Relaxed structures from a DFT study of these cases:
- bis(ethylbenzene)molybdenum adsorbed on a full inhibitor layer of aniline (bound by aniline → C6H6N* + ½ H2; 2.0 per nm²) on bare W(110)
- the reaction Mo(PhEt)2 → C16H19Mo* + H* (by C-H scission; Mo(PhEt)2 = bis(ethylbenzene)molybdenum) at a full inhibitor layer of aniline (bound by aniline → C6H6N* + ½ H2; 2.0 per nm²) on bare W(110)
- bis(ethylbenzene)molybdenum adsorbed on a full inhibitor layer of aniline (bound by aniline → C6H6N* + ½ H2; 2.0 per nm²), less one molecule per cell, on bare W(110)
- the reaction Mo(PhEt)2 → C16H19Mo* + H* (by C-H scission; Mo(PhEt)2 = bis(ethylbenzene)molybdenum) at a full inhibitor layer of aniline (bound by aniline → C6H6N* + ½ H2; 2.0 per nm²), less one molecule per cell, on bare W(110)

They can include metastable forms and reference structures, such as a clean host or a free molecule. Learned potentials proposed many of the starting structures, and made any amorphous part.

A slab (C28H32MoN2W84), relaxed in r2SCAN+rVV10 with the first 42 atoms held:
147
Lattice="12.9382 0 0 -5.9863 11.47 0 0 0 27.5" pbc="T T F"
W 3.862 0.273 6
W 11.586 0.819 6
W 6.373 1.365 6
W 1.159 1.912 6
W 8.883 2.458 6
W 3.669 3.004 6
W -1.545 3.55 6
W 6.179 4.096 6
W 0.965 4.643 6
W 8.69 5.189 6
W 3.476 5.735 6
W -1.738 6.281 6
W 5.986 6.827 6
W 0.772 7.374 6
W 8.497 7.92 6
W 3.283 8.466 6
W -1.931 9.012 6
W 5.793 9.558 6
W 0.579 10.104 6
W -4.635 10.651 6
W 3.09 11.197 6
W 0 0 8.235
W 7.724 0.546 8.235
W 2.51 1.092 8.235
W 10.235 1.639 8.235
W 5.021 2.185 8.235
W -0.193 2.731 8.235
W 7.531 3.277 8.235
W 2.317 3.823 8.235
W 10.042 4.37 8.235
W 4.828 4.916 8.235
W -0.386 5.462 8.235
W 7.338 6.008 8.235
W 2.124 6.554 8.235
W -3.09 7.101 8.235
W 4.635 7.647 8.235
W -0.579 8.193 8.235
W 7.145 8.739 8.235
W 1.931 9.285 8.235
W -3.283 9.832 8.235
W 4.441 10.378 8.235
W -0.772 10.924 8.235
W 8.876 2.478 10.438
W 0.776 7.386 10.43
W -4.636 10.682 10.442
W 3.866 0.278 10.518
W 11.591 0.831 10.47
W 6.376 1.319 10.451
W 1.177 1.914 10.504
W 3.689 3.009 10.479
W -1.571 3.537 10.473
W 6.191 4.09 10.452
W 0.94 4.644 10.453
W 8.701 5.209 10.468
W 3.471 5.741 10.464
W -1.738 6.277 10.472
W 5.964 6.819 10.476
W 8.49 7.928 10.459
W 3.292 8.476 10.494
W -1.925 9.015 10.497
W 5.792 9.561 10.499
W 0.575 10.082 10.485
W 3.104 11.196 10.471
W 7.515 3.29 12.536
W 7.717 0.551 12.587
W 5.06 2.186 12.643
W -0.408 5.43 12.561
W 7.37 5.982 12.616
W 2.114 6.582 12.633
W 7.146 8.698 12.577
W 1.921 9.311 12.648
W -3.312 9.867 12.615
W 2.588 1.143 12.724
W 10.177 1.633 12.681
W -0.186 2.716 12.747
W 2.237 3.913 12.698
W 4.87 4.904 12.702
W 4.614 7.613 12.73
W -0.582 8.149 12.683
W 4.462 10.376 12.698
W -5.929 11.461 12.706
W 10.084 4.369 12.757
W -3.079 7.023 12.764
W -0.745 10.825 12.949
H 6.133 0.859 13.672
N 3.911 2.271 14.389
N 10.024 2.946 14.443
C 8.479 6.795 14.533
C 3.725 3.693 14.573
Mo -2.14 9.032 14.646
C 10.589 0.613 14.739
C 11.056 2.01 14.668
C 2.113 5.55 14.712
H 7.546 6.162 14.69
C 5.649 11.054 14.725
C 0.454 1.339 14.841
C 2.353 4.109 14.832
C 4.569 6.016 14.819
C 9.714 6.063 14.827
C 3.201 6.528 14.773
C -0.504 2.432 14.893
H 9.172 2.708 14.946
C 4.824 4.592 14.881
H 7.488 8.721 14.871
H 1.399 8.934 14.939
H 1.946 10.61 14.868
C -5.914 11.434 14.936
H 9.569 5.003 15.042
C 8.422 8.163 15.066
H 5.386 10.062 15.091
H 1.464 1.567 15.173
H 4.199 1.756 15.22
H -0.695 5.376 15.208
H 1.194 5.892 15.163
C -0.801 10.756 15.201
H 3.157 0.067 15.319
H 5.739 4.211 15.316
H 5.323 6.658 15.269
H 9.712 0.429 15.357
H 2.999 7.413 15.358
H -5.204 10.734 15.351
H 1.769 3.527 15.539
H -0.311 3.264 15.558
C 1.578 9.837 15.572
C -2.242 6.74 15.693
C -1.998 11.154 15.901
C -1.034 5.95 16.085
H 3.595 9.298 16.058
C 0.247 10.295 16.093
C -3.792 8.547 16.213
H -0.226 6.63 16.375
C -2.63 7.798 16.535
C 2.671 9.543 16.585
H -4.093 9.394 16.814
H -2.099 4.258 16.946
C -1.332 4.982 17.233
H 2.424 8.698 17.233
H 2.872 10.408 17.221
C -2.131 11.198 17.295
H -2.005 8.092 17.373
H -0.436 4.426 17.521
C 0.076 10.325 17.476
H 2.929 0.092 17.728
H -1.69 5.526 18.109
H 0.884 9.983 18.11
C -1.09 10.781 18.093
H -1.165 10.801 19.173
